Relaxed point defects in Pd2Ge (P-62m)

Each is one defect in a periodic cell, named by the atoms that it adds and removes. Nearby atoms may have rearranged, and its site needn't be the most stable one. Unless it was free, the lattice is the bulk crystal's, which may come from another functional.

One interstitial Cl atom (ClGe27Pd54), relaxed in r2SCAN with the lattice free:
82
Lattice="0 0.0001 -10.8594 0 -11.5079 -0.0001 -9.9662 5.754 0.0001" pbc="T T T"
Pd -1.291 -9.26 -10.858
Pd -4.623 -8.043 -10.858
Pd -4.011 -0.029 -10.858
Pd -0.627 -6.319 -10.835
Pd -1.795 -2.074 -10.835
Pd -7.501 2.569 -10.835
Ge -6.63 -3.859 -9.162
Pd -5.04 -5.735 -9.098
Pd -9.05 -4.299 -9.098
Pd -5.801 -1.544 -9.098
Ge -3.308 1.895 -9.078
Pd -2.491 -7.315 -9.008
Pd -2.39 -4.253 -8.96
Pd -8.409 0.01 -8.96
Pd -1.726 0.038 -9.007
Pd -5.707 1.453 -9.007
Pd -9.091 4.174 -8.96
Ge -6.575 -7.64 -8.949
Ge -9.932 -2.017 -8.949
Ge -3.383 -1.92 -8.949
Ge -9.952 1.895 -8.269
Pd -1.24 -9.221 -7.239
Pd -4.681 -8.017 -7.239
Pd -0.728 -5.975 -7.202
Ge -3.355 -5.781 -7.231
Ge -9.932 -5.734 -7.231
Pd -7.301 -5.698 -7.239
Pd -4.702 -3.521 -7.239
Pd -7.887 -2.359 -7.239
Pd -1.448 -2.158 -7.202
Ge -6.603 -0.062 -7.231
Pd -4.003 -0.092 -7.239
Pd -7.748 2.31 -7.202
Ge -9.952 1.895 -5.529
Ge -6.594 -7.656 -5.441
Pd -2.492 -7.331 -5.44
Pd -5.054 -5.755 -5.427
Pd -9.059 -4.276 -5.427
Pd -2.419 -4.253 -5.432
Ge -6.63 -3.859 -5.418
Ge -9.937 -1.992 -5.441
Ge -3.36 -1.929 -5.441
Pd -5.776 -1.547 -5.427
Pd -8.394 -0.015 -5.432
Pd -1.74 0.048 -5.44
Pd -5.692 1.46 -5.44
Ge -3.308 1.895 -5.434
Pd -9.077 4.199 -5.432
Pd -0.73 -6.02 -3.668
Pd -1.485 -2.134 -3.668
Pd -7.709 2.331 -3.668
Pd -1.25 -9.221 -3.622
Pd -4.676 -8.026 -3.622
Ge -3.35 -5.795 -3.632
Ge -9.946 -5.732 -3.632
Pd -7.306 -5.707 -3.623
Pd -4.692 -3.521 -3.623
Pd -7.892 -2.349 -3.623
Ge -6.594 -0.051 -3.632
Pd -3.998 -0.083 -3.622
Ge -9.952 1.895 -2.789
Ge -6.582 -7.651 -1.894
Pd -2.388 -4.26 -1.917
Ge -9.938 -2.005 -1.893
Ge -3.37 -1.922 -1.893
Pd -8.404 0.015 -1.917
Pd -9.098 4.176 -1.916
Pd -2.489 -7.313 -1.839
Pd -5.042 -5.743 -1.77
Pd -9.055 -4.292 -1.77
Pd -5.792 -1.542 -1.77
Pd -1.726 0.036 -1.839
Pd -5.709 1.454 -1.839
Ge -3.308 1.895 -1.781
Ge -6.63 -3.859 -1.717
Cl -9.952 1.895 -0.146
Pd -7.36 -5.868 -0.007
Ge -3.228 -5.774 -0.002
Pd -4.525 -3.487 -0.007
Pd -8.005 -2.223 -0.007
Ge -0.023 -0.094 -0.002
Ge -6.673 0.044 -0.002
